Relaxed structures from a DFT study of an O vacancy near the interface of SiO2 on Si(001)

They can include metastable forms and reference structures, such as a clean host or a free molecule. Learned potentials proposed many of the starting structures, and made any amorphous part.

A reaction's end (FH7O85Si166), relaxed in r2SCAN:
259
Lattice="12.1738 0 0 0 12.1738 0 -0.3008 0.1299 29.8115" pbc="T T T"
O 0.98 8.332 0.01
O 5.983 6.075 0.104
Si 9.368 11.246 0.133
O 3.823 1.388 0.217
Si 2.472 8.958 0.419
Si 2.271 0.929 0.542
O 10.424 10.08 0.493
Si 4.493 5.559 0.636
Si 11.742 7.678 0.638
Si 7.123 10.566 0.639
Si 5.301 1.925 0.699
Si 11.918 3.909 0.735
Si 7.473 6.619 0.672
Si 9.571 3.283 0.898
O 9.895 0.295 1.038
Si 2.328 10.989 1.69
Si 3.529 7.342 1.83
Si 6.122 0.083 1.929
Si 7.213 8.587 1.938
Si 10.919 9.427 1.936
Si 1.124 2.436 1.954
Si 8.423 4.966 2.037
Si 12.112 5.868 1.987
Si 4.829 3.741 2.068
Si 9.671 1.398 2.23
Si 5.334 8.009 3.247
Si 0.522 10.421 3.172
Si 4.181 11.564 3.151
Si 2.928 3.144 3.317
Si 1.774 6.642 3.263
Si 9.047 9.091 3.338
Si 7.811 0.691 3.441
Si 6.65 4.286 3.411
Si 10.256 5.556 3.389
Si 11.591 1.787 3.457
Si 1.131 8.55 4.547
Si 3.552 1.223 4.565
Si 5.999 6.178 4.646
Si 4.758 9.805 4.632
Si 10.882 3.682 4.699
Si 2.37 4.918 4.726
Si 8.448 10.962 4.674
Si -0.043 12.112 4.729
Si 7.209 2.484 4.793
Si 9.657 7.341 4.766
Si 1.786 0.611 6.021
Si 5.337 1.835 6.025
Si 4.207 5.529 6.042
Si 11.527 7.971 6.023
Si 2.935 9.157 5.975
Si 6.6 10.368 6.014
Si 9.069 3.073 6.083
Si 0.526 4.307 6.051
Si 7.805 6.734 6.064
Si 10.266 11.557 6.052
Si 9.672 1.228 7.402
Si 1.146 2.455 7.372
Si 4.779 3.676 7.385
Si 8.431 4.902 7.419
Si -0.07 6.136 7.395
Si 3.57 7.354 7.379
Si 7.207 8.558 7.412
Si 10.882 9.755 7.422
Si 2.362 10.967 7.382
Si 5.99 12.193 7.381
Si 7.825 0.635 8.738
Si 11.497 1.856 8.747
Si 2.959 3.077 8.742
Si 1.756 6.726 8.749
Si 4.177 11.569 8.749
Si 6.601 4.269 8.762
Si 10.272 5.523 8.752
Si 5.389 7.937 8.769
Si 9.044 9.143 8.775
Si 0.536 10.394 8.758
Si -0.073 0.05 10.12
Si 3.565 1.242 10.091
Si 7.232 2.454 10.117
Si 10.899 3.692 10.107
Si 2.374 4.898 10.113
Si 5.984 6.091 10.134
Si 9.637 7.305 10.14
Si 1.128 8.55 10.093
Si 4.784 9.761 10.121
Si 8.433 10.993 10.106
Si 1.752 0.653 11.481
Si 5.39 1.84 11.45
Si 9.063 3.1 11.465
Si 0.569 4.276 11.472
Si 4.168 5.492 11.525
Si 7.809 6.679 11.508
Si 11.483 7.932 11.456
Si 2.95 9.131 11.45
Si 6.606 10.39 11.469
Si 10.259 11.619 11.459
Si 9.677 1.292 12.818
Si -0.024 6.109 12.803
Si 7.183 8.544 12.798
Si 10.834 9.764 12.778
Si 2.33 10.953 12.775
Si 5.984 12.215 12.834
Si 1.194 2.477 12.884
Si 4.804 3.632 12.853
Si 8.44 4.863 12.911
Si 3.536 7.342 12.866
Si 8.988 9.191 14.127
Si 0.5 10.322 14.105
Si 4.131 11.541 14.146
Si 7.822 0.74 14.155
Si 11.504 1.888 14.195
Si 10.355 5.526 14.159
Si 5.375 7.971 14.188
Si 3.049 3.001 14.292
Si 6.577 4.222 14.28
Si 1.738 6.694 14.26
Si 9.722 7.394 15.443
Si 8.363 11.063 15.434
Si -0.109 12.151 15.435
Si 5.987 6.153 15.511
Si 3.566 1.087 15.641
Si 10.937 3.721 15.576
Si 2.512 4.884 15.607
Si 1.056 8.543 15.576
Si 4.769 9.775 15.574
Si 7.132 2.377 15.74
Si 7.961 6.569 16.675
Si 10.266 11.432 16.73
Si 1.748 0.099 16.849
Si 8.914 3.528 16.805
Si 6.447 10.915 16.789
Si 0.67 4.325 16.905
Si 11.251 8.458 16.896
Si 2.828 9.351 16.853
Si 5.515 1.029 17.002
Si 4.311 5.566 17.032
O 8.328 5.034 17.141
O 10.724 9.951 17.262
O 2.303 10.816 17.358
O 0.402 5.786 17.581
H 4.795 4.341 17.739
H 10.019 0.139 17.902
O 7.882 7.591 17.948
O 0.973 3.345 18.18
O 3.08 8.416 18.193
O 6.939 10.148 18.172
O 1.216 0.755 18.251
O 9.358 3.043 18.317
O 11.351 7.841 18.409
Si 4.176 7.302 18.666
Si 11.732 6.343 18.838
Si 7.068 8.671 18.832
O 5.565 8.089 18.95
O 10.397 5.452 18.985
Si 1.525 2.11 19.061
Si 4.532 1.317 19.182
O 3.138 2.201 19.241
Si 9.624 4.138 19.475
O 4.212 12.002 19.785
O 5.58 2.073 20.146
O 8.266 4.536 20.218
O 0.441 6.301 20.17
O 3.796 6.709 20.151
O 7.852 8.819 20.231
O 0.708 2.08 20.47
O 10.561 3.424 20.593
H 2.069 10.963 20.657
O 7.905 1.287 21.045
O 6.203 5.863 20.957
H 2.485 7.863 21.075
Si 3.396 11.401 21.08
O 10.572 0.922 21.255
Si 11.499 2.257 21.277
O 8.854 11.061 21.257
Si 4.76 6.398 21.444
Si 6.501 1.97 21.469
Si 7.338 4.855 21.502
Si 0.559 6.957 21.646
Si 8.144 9.647 21.595
Si 9.09 0.409 21.732
H 9.552 3.299 21.68
O 1.794 7.988 21.735
O 4.205 10.168 21.74
O 6.618 3.494 22.004
O 11.369 7.752 21.97
O 3.269 0.402 22.193
O 4.037 5.249 22.31
O 5.015 7.759 22.259
O 6.723 9.844 22.33
F 9.064 3.048 22.484
O 5.799 1.056 22.616
O 9.116 8.854 22.596
Si 5.23 9.314 22.635
O 8.206 5.554 22.671
O 0.696 5.708 22.668
O 11.696 2.872 22.757
Si 4.286 1.15 23.203
O 3.873 2.704 23.187
Si 10.434 8.174 23.213
O 8.98 0.532 23.343
Si 3.883 4.255 23.578
Si 9.271 5.417 23.912
Si 10.891 3.688 23.967
O 9.991 6.87 24.068
Si 1.071 5.347 24.196
O 11.283 9.145 24.204
O 4.993 9.475 24.237
O 2.463 4.557 24.265
O 11.309 0.296 24.437
Si 9.854 0.98 24.623
O 4.223 0.453 24.669
O 5.056 4.535 24.666
O 10.107 2.56 24.84
O -0.064 4.374 24.821
O 1.188 6.728 25.014
O 1.693 11.993 24.971
O 4.799 7.074 25.151
O 8.413 5.118 25.262
Si 5.437 8.524 25.478
O 7.062 8.494 25.619
Si 0.21 12.18 25.596
Si 3.08 0.112 25.765
Si 11.177 9.381 25.813
O 9.118 0.45 25.941
Si 4.957 5.631 25.857
O 9.586 9.401 26.079
O 11.899 10.771 26.271
Si 1.137 7.406 26.475
O 2.271 8.558 26.524
O 0.312 1.326 26.572
O 11.877 8.155 26.628
Si 8.078 9.266 26.623
O 2.908 1.413 26.725
Si 7.77 5.077 26.732
O 6.299 5.749 26.737
O 3.325 11.029 26.747
O 3.692 5.244 26.767
O 7.473 10.758 26.816
O 4.831 8.99 26.911
O 7.468 3.558 27.189
Si 8.295 12.098 27.199
Si 3.337 9.505 27.278
Si 1.556 1.941 27.456
O 1.75 3.562 27.619
O 1.398 6.224 27.574
O 7.276 1.036 27.761
Si 2.483 5.017 27.804
O 8.743 5.881 27.759
O 8.18 8.482 28.033
Si 7.292 2.518 28.403
O 9.328 11.725 28.384
Si 8.748 7.156 28.791
O 1.278 1.222 28.886
O 3.032 9.408 28.867
H -0.155 4.279 29.138
O 5.9 2.614 29.244
H 6.043 10.482 29.203
O 3.161 5.171 29.273
O 10.278 7.424 29.327
O 8.569 2.789 29.353

A reaction's end (H6O85Si166), relaxed in r2SCAN:
257
Lattice="12.1738 0 0 0 12.1738 0 -0.3008 0.1299 29.8115" pbc="T T T"
O 0.973 8.335 0.004
O 5.978 6.079 0.099
Si 9.366 11.254 0.116
O 3.819 1.396 0.209
Si 2.466 8.96 0.41
Si 2.268 0.934 0.541
O 10.424 10.093 0.482
Si 4.489 5.563 0.636
Si 11.733 7.682 0.632
Si 7.121 10.572 0.631
Si 5.299 1.931 0.692
Si 11.914 3.915 0.734
Si 7.468 6.622 0.667
Si 9.567 3.291 0.893
O 9.885 0.31 1.015
Si 2.328 10.992 1.684
Si 3.525 7.348 1.827
Si 6.121 0.088 1.923
Si 7.211 8.593 1.932
Si 10.914 9.435 1.927
Si 1.123 2.442 1.952
Si 8.42 4.972 2.034
Si 12.108 5.875 1.984
Si 4.828 3.744 2.066
Si 9.668 1.402 2.219
Si 4.181 11.569 3.147
Si 5.333 8.015 3.242
Si 0.52 10.424 3.167
Si 2.927 3.148 3.316
Si 1.771 6.647 3.261
Si 9.045 9.098 3.333
Si 7.811 0.695 3.435
Si 6.648 4.29 3.409
Si 10.253 5.561 3.388
Si 11.587 1.79 3.451
Si 1.129 8.556 4.545
Si 3.552 1.228 4.564
Si 5.998 6.184 4.644
Si 4.758 9.811 4.629
Si 10.881 3.685 4.696
Si 2.37 4.924 4.725
Si 8.447 10.967 4.671
Si -0.044 12.116 4.725
Si 7.21 2.488 4.79
Si 9.656 7.348 4.763
Si 1.785 0.616 6.019
Si 5.338 1.839 6.024
Si 0.525 4.312 6.05
Si 4.207 5.534 6.042
Si 11.526 7.977 6.022
Si 2.935 9.162 5.973
Si 6.6 10.373 6.013
Si 10.265 11.563 6.05
Si 9.069 3.079 6.083
Si 7.805 6.74 6.063
Si 9.673 1.234 7.403
Si 1.147 2.46 7.371
Si 4.781 3.681 7.385
Si 8.432 4.908 7.419
Si -0.07 6.142 7.395
Si 3.569 7.359 7.38
Si 7.207 8.564 7.413
Si 10.882 9.762 7.422
Si 2.363 10.972 7.381
Si 5.991 12.198 7.382
Si 7.826 0.641 8.739
Si 11.499 1.861 8.748
Si 2.961 3.083 8.743
Si 4.177 11.575 8.75
Si 6.602 4.275 8.764
Si 10.274 5.529 8.755
Si 1.756 6.732 8.751
Si 5.389 7.942 8.771
Si 9.044 9.149 8.776
Si 0.536 10.4 8.759
Si -0.071 0.056 10.122
Si 3.566 1.248 10.092
Si 7.234 2.46 10.119
Si 10.902 3.698 10.11
Si 2.375 4.904 10.114
Si 5.986 6.097 10.137
Si 9.64 7.312 10.143
Si 1.128 8.557 10.096
Si 4.785 9.767 10.123
Si 8.435 10.998 10.108
Si 1.754 0.66 11.485
Si 5.391 1.847 11.453
Si 9.066 3.104 11.469
Si 0.573 4.281 11.477
Si 4.169 5.499 11.528
Si 7.813 6.685 11.512
Si 11.485 7.939 11.462
Si 2.95 9.141 11.456
Si 6.607 10.396 11.47
Si 10.261 11.624 11.461
Si 9.68 1.295 12.822
Si -0.021 6.115 12.807
Si 7.187 8.552 12.801
Si 10.838 9.773 12.787
Si 2.333 10.964 12.785
Si 5.986 12.221 12.836
Si 1.196 2.482 12.891
Si 4.803 3.639 12.856
Si 8.445 4.869 12.915
Si 3.535 7.35 12.869
Si 8.991 9.198 14.133
Si 0.505 10.332 14.117
Si 7.823 0.743 14.157
Si 11.507 1.89 14.201
Si 10.361 5.527 14.166
Si 5.375 7.983 14.187
Si 4.135 11.555 14.157
Si 3.051 3.008 14.303
Si 6.578 4.228 14.279
Si 1.74 6.7 14.267
Si 9.729 7.4 15.444
Si 8.365 11.07 15.444
Si 5.986 6.163 15.504
Si -0.098 12.162 15.451
Si 10.939 3.718 15.584
Si 2.507 4.889 15.619
Si 1.061 8.55 15.584
Si 4.774 9.787 15.58
Si 3.576 1.099 15.661
Si 7.137 2.384 15.737
Si 7.961 6.574 16.665
Si 10.271 11.441 16.738
Si 8.912 3.533 16.81
Si 6.449 10.927 16.802
Si 1.76 0.109 16.872
Si 0.669 4.314 16.923
Si 11.255 8.464 16.902
Si 2.836 9.356 16.861
Si 5.529 1.053 17.024
Si 4.316 5.568 17.029
O 8.308 5.035 17.116
O 10.726 9.957 17.267
O 2.313 10.821 17.371
O 0.367 5.773 17.583
H 4.807 4.344 17.733
H 10.021 0.144 17.912
O 7.88 7.6 17.935
O 0.995 3.343 18.197
O 3.095 8.419 18.2
O 6.927 10.15 18.185
O 1.244 0.76 18.279
O 9.343 3.049 18.317
O 11.358 7.849 18.414
Si 4.182 7.295 18.67
Si 11.692 6.336 18.836
Si 7.07 8.668 18.832
O 10.329 5.49 18.968
O 5.575 8.071 18.975
Si 1.539 2.116 19.099
Si 4.565 1.364 19.22
O 3.155 2.215 19.279
Si 9.637 4.129 19.492
O 4.284 12.035 19.809
O 5.587 2.143 20.21
O 8.259 4.503 20.212
O 0.409 6.274 20.165
O 3.793 6.689 20.15
O 7.867 8.808 20.227
O 0.732 2.072 20.51
O 10.673 3.469 20.504
H 2.112 10.982 20.604
O 7.944 1.323 21.026
O 6.157 5.748 20.962
H 2.48 7.819 21.049
Si 3.435 11.395 21.063
O 10.575 0.922 21.184
Si 11.466 2.285 21.233
O 8.854 11.059 21.247
Si 4.745 6.361 21.447
Si 6.542 1.965 21.503
Si 7.361 4.823 21.497
Si 0.549 6.933 21.633
Si 8.151 9.64 21.587
Si 9.114 0.412 21.681
O 1.8 7.944 21.722
O 4.215 10.128 21.698
O 11.375 7.755 21.961
O 6.799 3.438 22.125
O 3.3 0.365 22.207
O 5.059 7.725 22.239
O 3.987 5.248 22.332
O 6.729 9.839 22.319
O 5.828 1.035 22.63
O 8.211 5.578 22.638
O 9.12 8.853 22.596
Si 5.239 9.289 22.607
O 0.67 5.69 22.666
O 11.591 2.832 22.75
Si 4.307 1.133 23.207
O 3.895 2.689 23.17
Si 10.44 8.168 23.203
O 8.983 0.601 23.285
Si 3.845 4.234 23.586
Si 10.837 3.681 23.934
Si 9.242 5.423 23.887
O 10.006 6.851 24.049
Si 1.035 5.321 24.192
O 11.28 9.14 24.198
O 4.985 9.46 24.206
O 2.407 4.492 24.263
O 11.287 0.334 24.44
Si 9.82 0.993 24.603
O 4.223 0.456 24.682
O 5.013 4.524 24.676
O 9.997 2.586 24.795
O -0.133 4.369 24.8
O 1.17 6.691 25.024
O 1.675 12.018 24.961
O 4.791 7.071 25.139
O 8.393 5.136 25.243
Si 5.426 8.523 25.459
O 7.051 8.494 25.608
Si 0.193 12.198 25.591
Si 3.064 0.119 25.762
Si 11.166 9.386 25.805
O 9.076 0.437 25.902
Si 4.935 5.633 25.856
O 9.573 9.405 26.066
O 11.883 10.782 26.253
Si 1.12 7.397 26.474
O 2.26 8.544 26.508
O 0.295 1.339 26.575
O 11.866 8.161 26.621
Si 8.067 9.266 26.615
O 2.894 1.417 26.726
Si 7.757 5.081 26.719
O 6.281 5.741 26.731
O 3.291 11.027 26.735
O 3.664 5.267 26.765
O 7.456 10.755 26.813
O 4.816 8.999 26.886
O 7.468 3.559 27.173
Si 8.279 12.097 27.185
Si 3.32 9.501 27.262
Si 1.543 1.947 27.458
O 1.737 3.568 27.618
O 1.374 6.229 27.589
O 8.732 5.886 27.742
O 7.272 1.042 27.753
Si 2.465 5.025 27.811
O 8.173 8.482 28.024
Si 7.289 2.525 28.394
O 9.324 11.729 28.363
Si 8.741 7.156 28.782
O 1.269 1.226 28.887
O 3.021 9.4 28.852
H -0.16 4.286 29.136
O 5.896 2.621 29.234
H 6.035 10.486 29.198
O 8.564 2.803 29.343
O 3.153 5.173 29.274
O 10.271 7.425 29.319

A reaction's end (FH7O85Si166), relaxed in HSE06:
259
Lattice="12.1738 0 0 0 12.1738 0 -0.3008 0.1299 29.8115" pbc="T T T"
O 0.977 8.335 0.043
O 5.988 6.086 0.134
Si 9.375 11.259 0.156
O 3.829 1.378 0.258
Si 2.469 8.963 0.434
O 10.435 10.107 0.529
Si 2.275 0.929 0.571
Si 4.496 5.566 0.646
Si 5.307 1.92 0.723
Si 7.475 6.628 0.699
Si 11.736 7.687 0.662
Si 7.133 10.572 0.668
Si 11.915 3.913 0.772
Si 9.571 3.296 0.934
O 9.881 0.32 1.05
Si 2.33 10.989 1.713
Si 3.528 7.346 1.842
Si 6.125 0.082 1.956
Si 1.125 2.438 1.979
Si 12.11 5.876 2.011
Si 7.214 8.594 1.963
Si 10.921 9.435 1.961
Si 4.83 3.745 2.078
Si 8.423 4.978 2.066
Si 9.668 1.406 2.254
Si 0.527 10.421 3.194
Si 4.183 11.564 3.169
Si 2.931 3.148 3.331
Si 1.776 6.646 3.278
Si 5.332 8.013 3.26
Si 6.647 4.29 3.426
Si 10.257 5.563 3.411
Si 9.049 9.094 3.359
Si 7.811 0.693 3.464
Si 11.593 1.786 3.474
Si 3.553 1.226 4.575
Si 1.135 8.551 4.561
Si 4.758 9.806 4.646
Si 10.883 3.683 4.709
Si 2.372 4.922 4.737
Si 5.997 6.183 4.656
Si 8.449 10.963 4.691
Si -0.043 12.112 4.745
Si 7.207 2.489 4.806
Si 9.658 7.346 4.785
Si 1.788 0.615 6.028
Si 5.335 1.837 6.033
Si 11.531 7.975 6.034
Si 2.936 9.158 5.987
Si 6.6 10.369 6.025
Si 9.07 3.077 6.09
Si 0.527 4.31 6.057
Si 4.208 5.532 6.051
Si 7.803 6.736 6.073
Si 10.266 11.559 6.064
Si 9.671 1.232 7.406
Si 1.146 2.458 7.374
Si 4.779 3.678 7.388
Si 8.431 4.905 7.422
Si -0.069 6.137 7.399
Si 3.57 7.355 7.386
Si 7.206 8.56 7.419
Si 10.883 9.757 7.43
Si 2.362 10.97 7.387
Si 5.989 12.196 7.385
Si 7.825 0.637 8.737
Si 11.497 1.859 8.745
Si 2.959 3.079 8.742
Si 4.176 11.572 8.75
Si 6.601 4.271 8.761
Si 10.273 5.525 8.752
Si 1.756 6.727 8.75
Si 5.389 7.938 8.772
Si 9.044 9.144 8.777
Si 0.536 10.398 8.76
Si -0.075 0.055 10.116
Si 3.564 1.244 10.088
Si 7.232 2.456 10.112
Si 10.898 3.694 10.103
Si 2.373 4.899 10.109
Si 5.984 6.091 10.13
Si 9.637 7.305 10.136
Si 1.127 8.551 10.088
Si 4.784 9.764 10.117
Si 8.434 10.995 10.101
Si 5.39 1.842 11.441
Si 11.482 7.933 11.447
Si 2.949 9.133 11.44
Si 1.75 0.657 11.474
Si 9.062 3.101 11.456
Si 0.569 4.275 11.464
Si 4.167 5.492 11.516
Si 7.81 6.677 11.501
Si 6.606 10.394 11.458
Si 10.258 11.623 11.451
Si 9.675 1.295 12.809
Si 4.801 3.633 12.841
Si -0.025 6.109 12.789
Si 3.534 7.343 12.85
Si 7.182 8.545 12.78
Si 10.833 9.766 12.764
Si 2.327 10.955 12.76
Si 5.986 12.218 12.821
Si 1.191 2.479 12.876
Si 8.439 4.861 12.901
Si 7.82 0.744 14.142
Si 10.354 5.522 14.143
Si 8.986 9.196 14.104
Si 0.5 10.321 14.088
Si 4.129 11.544 14.123
Si 11.502 1.889 14.184
Si 1.738 6.694 14.241
Si 5.374 7.973 14.164
Si 3.047 3.003 14.279
Si 6.572 4.221 14.265
Si 9.718 7.397 15.411
Si 8.364 11.065 15.414
Si -0.11 12.148 15.416
Si 5.984 6.156 15.486
Si 4.767 9.779 15.542
Si 3.564 1.084 15.619
Si 10.933 3.722 15.565
Si 2.51 4.888 15.589
Si 1.058 8.541 15.555
Si 7.122 2.377 15.724
Si 7.958 6.577 16.644
Si 10.269 11.422 16.709
Si 1.75 0.092 16.825
Si 8.901 3.536 16.785
Si 2.834 9.349 16.826
Si 6.443 10.916 16.756
Si 0.673 4.32 16.891
Si 11.25 8.449 16.863
Si 5.506 1.02 16.984
Si 4.312 5.565 17.006
O 8.322 5.043 17.107
O 10.729 9.941 17.229
O 2.308 10.812 17.327
O 0.413 5.772 17.58
H 4.794 4.337 17.705
H 10.025 0.121 17.887
O 7.883 7.606 17.909
O 0.993 3.327 18.147
O 6.922 10.147 18.138
O 1.222 0.747 18.226
O 3.099 8.411 18.157
O 9.319 3.05 18.3
O 11.339 7.825 18.371
Si 4.187 7.297 18.643
Si 11.724 6.336 18.818
Si 7.07 8.676 18.801
O 5.578 8.076 18.926
Si 1.529 2.098 19.04
O 10.4 5.432 18.96
Si 4.527 1.291 19.179
O 3.14 2.183 19.231
Si 9.615 4.133 19.459
O 4.194 11.988 19.793
O 5.589 2.032 20.135
O 3.809 6.708 20.129
O 8.281 4.559 20.225
O 0.41 6.31 20.162
O 7.858 8.836 20.195
O 0.698 2.069 20.439
O 10.547 3.393 20.558
H 2.06 10.955 20.689
O 6.208 5.863 20.961
H 2.483 7.847 21.035
O 7.903 1.262 21.063
Si 3.392 11.395 21.098
O 10.573 0.908 21.256
Si 11.494 2.246 21.254
O 8.86 11.05 21.269
Si 4.761 6.393 21.43
Si 6.499 1.952 21.465
Si 7.338 4.85 21.502
Si 0.552 6.982 21.625
Si 8.142 9.636 21.575
Si 9.097 0.395 21.743
H 9.547 3.279 21.661
O 1.781 8.018 21.669
O 4.205 10.169 21.759
O 6.619 3.482 21.972
O 11.373 7.779 21.969
O 3.273 0.4 22.207
O 4.036 5.238 22.282
O 4.995 7.749 22.254
O 6.719 9.818 22.305
F 9.07 3.047 22.468
O 5.794 1.064 22.627
O 9.103 8.831 22.573
Si 5.23 9.3 22.634
O 11.692 2.88 22.724
O 8.181 5.531 22.696
O 0.711 5.744 22.651
Si 4.282 1.155 23.214
O 3.868 2.706 23.192
Si 10.422 8.172 23.204
O 8.999 0.521 23.353
Si 3.88 4.261 23.561
Si 10.893 3.687 23.94
Si 9.266 5.406 23.916
O 9.986 6.859 24.043
O 2.462 4.571 24.241
Si 1.075 5.362 24.173
O 11.25 9.143 24.209
O 5.015 9.46 24.237
O 11.319 0.298 24.461
Si 9.865 0.98 24.633
O 5.052 4.552 24.644
O 4.217 0.467 24.683
O 10.123 2.56 24.823
O -0.062 4.383 24.78
O 1.196 6.728 25.01
O 1.695 11.997 24.99
O 4.802 7.079 25.181
O 8.445 5.114 25.288
Si 5.441 8.527 25.496
Si 0.216 12.173 25.618
O 7.061 8.507 25.654
Si 3.081 0.117 25.781
Si 11.174 9.371 25.818
Si 4.961 5.623 25.855
O 9.127 0.467 25.955
O 9.59 9.389 26.111
O 11.902 10.757 26.272
Si 1.146 7.4 26.471
O 2.273 8.556 26.535
O 0.321 1.307 26.607
O 11.886 8.146 26.62
O 2.91 1.41 26.748
Si 7.781 5.076 26.746
O 6.306 5.73 26.724
Si 8.083 9.273 26.653
O 3.705 5.21 26.765
O 7.494 10.77 26.837
O 3.319 11.031 26.757
O 4.823 9.005 26.918
O 7.48 3.564 27.219
Si 8.314 12.11 27.218
Si 3.33 9.509 27.289
Si 1.562 1.936 27.482
O 1.756 3.557 27.641
O 1.417 6.215 27.562
O 7.301 1.047 27.784
Si 2.498 5.01 27.806
O 8.732 5.895 27.778
O 8.178 8.491 28.062
Si 7.303 2.525 28.431
O 9.338 11.732 28.407
Si 8.746 7.164 28.813
O 1.29 1.227 28.914
O 3.019 9.414 28.876
H -0.162 4.277 29.174
H 6.05 10.488 29.235
O 5.908 2.599 29.268
O 3.177 5.186 29.27
O 8.566 2.815 29.388
O 10.271 7.431 29.356
